Relaxed point defects in CuBe2AlTe4 (I-4)

Each is one defect in a periodic cell, named by the atoms that it adds and removes. Nearby atoms may have rearranged, and its site needn't be the most stable one. Unless it was free, the lattice is the bulk crystal's, which may come from another functional.

One interstitial H atom (Al6Be12Cu6HTe24, charge +1), loosely relaxed in r2SCAN+rVV10:
49
Lattice="2.9134 -8.7401 -5.7962 2.9134 8.7401 -5.7962 8.7401 -2.9134 5.7962" pbc="T T T"
Cu 5.863 -0.031 -11.535
H 5.296 0.324 -10.211
Al 5.879 -2.936 -8.673
Be 8.756 -0.01 -8.677
Al 5.801 2.963 -8.667
Te 4.318 -4.457 -7.225
Te 7.307 -1.319 -7.204
Te 4.33 1.345 -7.219
Be 5.836 -5.778 -5.872
Cu 8.727 -2.917 -5.799
Be 5.808 0.012 -5.799
Te 4.526 -7.243 -4.361
Te 7.134 -4.332 -4.391
Te 4.468 -1.468 -4.386
Te 10.309 -1.479 -4.403
Te 7.16 1.492 -4.403
Te 4.491 4.345 -4.406
Te 12.928 -4.396 -4.344
Al 8.725 -5.806 -2.91
Be 5.809 -2.888 -2.903
Be 11.593 -2.881 -2.871
Al 2.908 0.039 -2.914
Al 8.722 0 -2.922
Be 5.826 2.915 -2.926
Te 10.223 1.576 -1.45
Te 10.229 -10.072 -1.422
Te 7.259 -7.39 -1.419
Te 4.395 -4.224 -1.406
Te 10.199 -4.241 -1.408
Te 1.427 -1.556 -1.402
Te 7.24 -1.554 -1.42
Te 4.398 1.595 -1.426
Te 7.234 4.272 -1.443
Be 8.7 2.889 -0.114
Be 8.74 -8.733 -0.007
Cu 5.821 -5.82 -0.011
Cu 11.637 -5.805 0
Be 2.921 -2.895 0.013
Be 8.719 -2.892 -0.013
Cu 5.829 0.031 -0.002
Cu 11.643 0.013 -0.018
Te 10.071 -7.24 1.409
Te 7.394 -4.385 1.397
Te 4.258 -1.401 1.409
Te 10.07 -1.411 1.394
Te 7.414 1.468 1.406
Be 8.717 -5.807 2.879
Al 5.828 -2.903 2.88
Be 8.743 0.011 2.875

One interstitial H atom (Al6Be12Cu6HTe24, charge -1), loosely relaxed in r2SCAN+rVV10:
49
Lattice="2.9134 -8.7401 -5.7962 2.9134 8.7401 -5.7962 8.7401 -2.9134 5.7962" pbc="T T T"
Al 5.543 -3.195 -8.894
Be 8.672 -0.082 -8.669
Te 7.182 -1.485 -7.337
Te 4.364 1.279 -7.279
Te 4.311 -4.492 -6.982
Be 5.834 -0.092 -5.875
Cu 2.975 2.86 -5.902
Cu 8.661 -2.924 -5.848
Be 11.614 -0.089 -5.82
Cu 8.729 2.903 -5.789
Be 5.82 5.821 -5.804
Be 5.85 -5.871 -5.737
Te 4.485 -7.357 -4.38
Te 12.921 -4.294 -4.433
Te 4.49 -1.493 -4.355
Te 10.243 -1.521 -4.396
Te 7.145 1.425 -4.426
Te 4.531 4.278 -4.445
Te 7.179 -4.375 -4.343
Al 8.729 -5.876 -2.853
Al 2.911 -5.847 -2.93
Be 5.83 -2.936 -2.886
Be 11.602 -2.931 -2.927
Al 2.911 -0.011 -2.878
Al 8.719 -0.013 -2.905
Be 5.82 2.868 -2.948
Be 11.613 2.902 -2.884
Al 8.731 5.854 -2.848
Te 10.193 -10.044 -1.462
Te 7.191 4.247 -1.472
Te 7.205 -7.452 -1.403
Te 4.383 -4.267 -1.422
Te 10.202 -4.271 -1.387
Te 1.402 -1.576 -1.404
Te 7.241 -1.578 -1.393
Te 4.396 1.571 -1.408
Te 10.186 1.564 -1.402
Cu 11.595 -11.61 -0.038
Be 8.722 -2.917 0.015
Cu 5.821 -0.004 0.025
Be 8.665 2.974 -0.049
Cu 11.565 -5.805 0.123
Te 9.996 -7.304 1.442
Te 7.378 -4.392 1.429
Te 10.146 -1.456 1.376
Te 4.236 -1.441 1.414
Te 7.399 1.476 1.392
H 10.36 1.546 1.728
Be 9.47 0.659 2.401

One interstitial H atom (Al12Be24Cu12HTe48, atomic moments summing to 0.7 μB), relaxed in r2SCAN+rVV10:
97
Lattice="-8.7401 -8.7401 -5.7962 8.7401 -8.7401 -5.7962 5.8268 -5.8268 11.5924" pbc="T T T"
Cu -0.151 -17.126 -11.238
H -0.859 -16.062 -10.172
Al -0.118 -14.792 -8.933
Te 1.383 -13.084 -7.319
Te 1.488 -18.797 -7.202
Te -4.37 -12.946 -7.2
Cu 2.925 -20.374 -5.783
Be -0.004 -17.467 -5.783
Cu -2.928 -14.533 -5.796
Cu 2.865 -14.537 -5.843
Be 0.026 -11.694 -5.843
Be 5.805 -11.654 -5.797
Be -5.849 -11.595 -5.775
Cu 2.918 -8.726 -5.771
Te 4.501 -18.937 -4.372
Te 1.344 -15.987 -4.385
Te -1.314 -13.141 -4.388
Te 4.461 -13.137 -4.4
Te -4.437 -10.178 -4.367
Te 1.332 -10.184 -4.4
Te -1.329 -7.291 -4.378
Te 4.492 -7.289 -4.368
Te 7.12 -10.193 -4.333
Te -6.859 -7.27 -4.343
Al 2.905 -17.465 -2.885
Be 0.006 -14.568 -2.895
Be 5.814 -14.544 -2.901
Al -2.874 -11.671 -2.889
Al 2.896 -11.655 -2.901
Al 8.756 -11.657 -2.879
Be 0.008 -8.741 -2.908
Al -2.9 -5.81 -2.888
Al 2.912 -5.807 -2.888
Be -5.711 -8.784 -2.833
Be 5.789 -8.744 -2.846
Te 4.344 -21.673 -1.448
Te -1.437 -15.881 -1.404
Te 4.39 -15.882 -1.407
Te 1.425 -13.228 -1.405
Te 7.258 -13.222 -1.406
Te -1.417 -10.064 -1.408
Te 4.358 -10.084 -1.395
Te -4.358 -7.385 -1.368
Te 1.429 -7.399 -1.416
Te 7.221 -7.416 -1.381
Te -1.424 -4.231 -1.391
Be 2.869 -20.336 -0.008
Cu 5.831 -17.45 -0.002
Cu -0.017 -17.447 0.021
Be 2.904 -14.552 0.02
Be 8.737 -14.555 0.017
Be -2.909 -14.542 0.015
Cu 0.016 -11.634 0.001
Cu 5.829 -11.642 -0.005
Be -2.881 -8.725 0.022
Be 2.903 -8.724 0.012
Cu 0.014 -5.814 0.002
Te 4.215 -18.865 1.378
Te 1.547 -16.02 1.445
Te 7.405 -16.039 1.429
Te -1.564 -13.055 1.417
Te 4.266 -13.072 1.412
Te 10.075 -13.058 1.419
Te 1.582 -10.208 1.425
Te 7.398 -10.217 1.411
Te -1.562 -7.236 1.43
Te 4.25 -7.24 1.414
Te 1.589 -4.383 1.417
Be 2.906 -17.455 2.907
Be 8.696 -17.516 2.922
Al 5.832 -14.552 2.918
Al 11.625 -14.578 2.899
Al -0.022 -14.532 2.946
Be -2.901 -11.628 2.896
Be 2.947 -11.632 2.887
Be 8.721 -11.641 2.905
Al 0.01 -8.722 2.915
Al 5.834 -8.72 2.9
Be 2.923 -5.811 2.908
Te 4.355 -16.142 4.389
Te 10.142 -16.148 4.394
Te 1.536 -12.967 4.366
Te 7.312 -12.969 4.412
Te -1.474 -10.304 4.402
Te 4.357 -10.294 4.386
Te 10.124 -10.284 4.381
Te 1.491 -7.14 4.398
Te 4.35 -4.474 4.395
Be 0.111 -11.583 5.75
Cu 2.936 -14.552 5.797
Be 5.833 -11.616 5.822
Cu 2.944 -8.704 5.793
Te 1.379 -10.119 7.215
Te 4.506 -7.288 7.227
Te 7.158 -10.12 7.252
Be 5.835 -8.673 8.764
Te 7.174 -7.258 10.314
